Relaxed structures from a DFT study of the 180° domain wall on (11-20) in wurtzite Al0.750Mg0.125Zr0.125N

They can include metastable forms and reference structures, such as a clean host or a free molecule. Learned potentials proposed many of the starting structures, and made any amorphous part.

The alloy with the wall at one place (90 Al, 15 Mg, 120 N and 15 Zr atoms), relaxed in r2SCAN+rVV10:
240
Lattice="10.0386 0 0 0 11.1164 0 -0.0384 2.7469 24.1339" pbc="T T T"
N 0.393 10.344 0.733
N 7.68 3.028 0.825
N 2.813 3.077 0.819
Zr 4.934 3.062 0.812
Al 7.339 4.844 0.842
N 0.254 4.858 0.809
N 2.82 8.595 0.846
Al 2.281 10.432 0.823
Mg 7.321 10.574 0.803
Al 9.752 3.033 0.863
Al 2.171 4.863 0.918
N 5.408 5.09 0.854
N 7.963 8.636 0.927
Al 9.918 8.615 0.854
Al 4.716 8.668 0.889
N 5.243 10.388 0.954
N 0.339 7.546 2.307
N 2.762 0.316 2.399
Mg 9.921 0.325 2.383
N 7.886 0.425 2.442
Al 2.209 2.146 2.427
N 0.358 2.328 2.442
N 7.947 5.621 2.436
Al 4.671 5.831 2.387
Al 9.851 5.753 2.431
Al 2.224 7.668 2.406
Al 4.683 11.326 2.418
N 5.366 1.994 2.545
Al 7.302 2.133 2.478
N 2.789 5.789 2.465
Zr 7.307 7.588 2.5
N 5.211 7.653 2.45
N 5.404 4.768 3.805
N 2.756 8.67 3.936
N 2.835 3.05 4.014
Al 4.728 2.977 4.01
Al 2.191 4.843 4.049
Al 7.328 4.787 4.017
Al 4.628 8.674 3.979
Al 2.18 10.524 4.03
N 5.257 10.465 4.036
Zr 7.396 10.528 4.045
N 7.879 3.02 4.063
Al 9.803 3.046 4.054
N 0.297 4.901 4.074
Mg 9.978 8.585 4.084
N 7.883 8.532 4.152
N 0.315 10.56 4.166
Zr 4.824 5.758 5.544
N 5.453 7.731 5.459
N 2.856 11.481 5.539
Al 4.704 11.483 5.547
Al 2.248 2.138 5.626
N 5.343 2.173 5.603
N 2.792 5.651 5.643
N 7.767 5.761 5.613
N 0.347 2.171 5.66
Al 7.265 2.203 5.665
Al 9.754 5.792 5.681
Al 7.448 7.636 5.701
Mg 2.151 7.653 5.679
Al 9.838 11.446 5.683
N 0.113 7.571 5.829
N 7.902 11.553 5.753
N 5.444 10.623 7.097
Al 9.778 3.05 7.23
Al 4.729 3.062 7.187
N 7.884 3.094 7.192
N 5.42 4.807 7.21
Zr 4.87 8.629 7.245
Mg 2.169 10.471 7.209
Al 7.393 10.54 7.227
N 2.82 3.034 7.255
N 0.278 4.861 7.259
Al 2.186 4.862 7.277
Al 7.309 4.874 7.254
N 7.732 8.632 7.311
Al 9.731 8.601 7.291
N 0.112 10.453 7.27
N 2.884 8.547 7.388
N 5.428 2.244 8.697
N 0.275 2.128 8.819
Al 7.321 2.256 8.781
N 7.861 5.83 8.797
Al 9.786 5.827 8.829
Al 9.787 11.423 8.813
N 7.815 11.515 8.777
Al 2.165 2.179 8.866
N 2.666 5.799 8.857
Mg 4.73 5.788 8.866
Al 2.2 7.632 8.869
Al 7.299 7.613 8.887
N 0.293 7.672 8.865
Zr 4.76 11.489 8.863
N 5.422 7.75 9.011
N 2.729 11.48 8.962
N 7.914 3.141 10.289
N 2.63 3.08 10.447
Mg 4.701 3.072 10.412
Al 9.777 3.063 10.423
Al 2.124 4.884 10.414
Al 7.334 4.893 10.404
Al 9.838 8.539 10.446
N 0.227 10.432 10.401
N 0.231 4.923 10.45
N 5.471 4.921 10.514
N 7.955 8.399 10.458
N 2.773 8.592 10.479
Al 4.684 8.618 10.49
Zr 7.392 10.408 10.482
Al 2.161 10.456 10.46
N 5.276 10.395 10.571
Mg 7.331 2.143 11.949
N 5.275 1.917 11.973
Al 2.19 2.126 12.03
N 2.677 5.82 12.043
Al 9.75 5.809 12.043
N 0.313 7.621 12.036
Al 7.313 7.632 12.036
N 2.733 11.373 12.017
N 7.996 11.39 12.03
N 0.26 2.143 12.067
N 7.82 5.806 12.072
Zr 4.766 5.898 12.059
Al 2.178 7.685 12.061
N 5.406 7.872 12.068
Al 4.643 11.325 12.129
Al 9.836 11.388 12.056
N 7.912 8.52 13.536
Al 9.838 8.611 13.547
N 0.307 10.348 13.497
Zr 4.968 2.958 13.639
N 2.82 3.072 13.584
Al 9.659 3.062 13.643
Al 2.151 4.823 13.608
N 0.222 4.883 13.63
N 2.795 8.598 13.607
Al 4.711 8.722 13.612
Al 2.19 10.467 13.616
N 7.67 3.089 13.732
Al 7.34 4.884 13.659
N 5.406 4.965 13.742
N 5.231 10.479 13.688
Mg 7.365 10.492 13.67
N 4.889 7.586 15.149
N 2.344 11.483 15.123
N 2.334 5.797 15.241
Al 2.827 7.594 15.22
Al 2.815 2.101 15.292
N 9.766 2.257 15.308
Al 0.416 5.796 15.317
Zr 7.909 7.68 15.346
N 9.984 7.663 15.298
Mg 0.287 11.428 15.269
Al 5.426 11.405 15.304
Al 7.905 2.144 15.381
N 7.354 5.731 15.369
Al 5.418 5.803 15.374
N 4.825 2.063 15.478
N 7.347 11.465 15.452
N 2.243 3.149 16.717
Al 0.382 3.077 16.827
Al 2.874 4.884 16.849
Mg 2.701 10.471 16.785
N 4.781 10.501 16.789
Al 5.425 3.127 16.922
N 7.326 3.106 16.928
N 4.801 4.927 16.886
Al 7.957 4.864 16.945
N 9.841 4.931 16.88
N 2.395 8.407 16.855
Al 0.482 8.57 16.945
Zr 5.213 8.563 16.943
Al 7.993 10.545 16.92
N 7.338 8.704 17.107
N 9.887 10.357 17.051
N 7.281 11.521 18.401
N 9.881 2.101 18.458
Al 7.947 2.207 18.473
Mg 2.747 2.266 18.481
N 4.841 2.397 18.503
Al 0.392 5.746 18.505
N 2.299 5.73 18.507
Al 5.382 5.74 18.532
N 7.305 5.816 18.48
Al 2.821 7.55 18.484
N 9.883 7.612 18.502
Al 0.527 11.404 18.496
Zr 5.085 11.525 18.518
N 4.7 7.481 18.571
Al 7.978 7.587 18.569
N 2.424 11.367 18.607
N 9.765 4.808 19.964
N 2.274 8.604 19.989
Zr 7.897 10.452 20.022
Al 0.371 3.045 20.084
Al 5.407 3.091 20.135
N 7.331 3.065 20.055
Al 2.894 4.821 20.115
N 4.837 4.902 20.131
Al 7.917 4.872 20.069
Al 0.37 8.58 20.082
Al 2.844 10.436 20.138
N 9.966 10.476 20.118
N 2.221 3.106 20.23
N 7.475 8.445 20.159
Mg 5.398 8.473 20.189
N 4.78 10.408 20.23
N 4.723 13.157 21.524
N 7.216 11.544 21.622
Mg 0.297 5.699 21.72
N 2.357 5.678 21.719
Al 5.458 5.766 21.708
N 7.392 5.782 21.698
Al 8.035 7.556 21.728
N 9.939 7.764 21.731
Al 0.45 11.415 21.726
Al 5.28 11.43 21.708
Al 2.864 13.238 21.674
N 9.837 13.195 21.669
Al 7.927 13.353 21.657
Zr 2.788 7.625 21.768
N 2.334 11.334 21.769
N 4.844 7.56 21.905
N 7.361 3.066 23.148
N 4.785 4.875 23.191
Mg 5.309 2.93 23.258
Al 0.363 2.994 23.301
N 2.341 2.994 23.291
Al 2.865 4.773 23.27
Al 7.926 4.777 23.275
N 7.378 8.456 23.29
Al 0.352 8.624 23.337
Al 5.421 8.616 23.303
N 9.868 10.441 23.262
Al 2.898 10.458 23.347
N 4.933 10.45 23.329
Zr 7.79 10.475 23.288
N 9.81 4.766 23.448
N 2.287 8.685 23.487
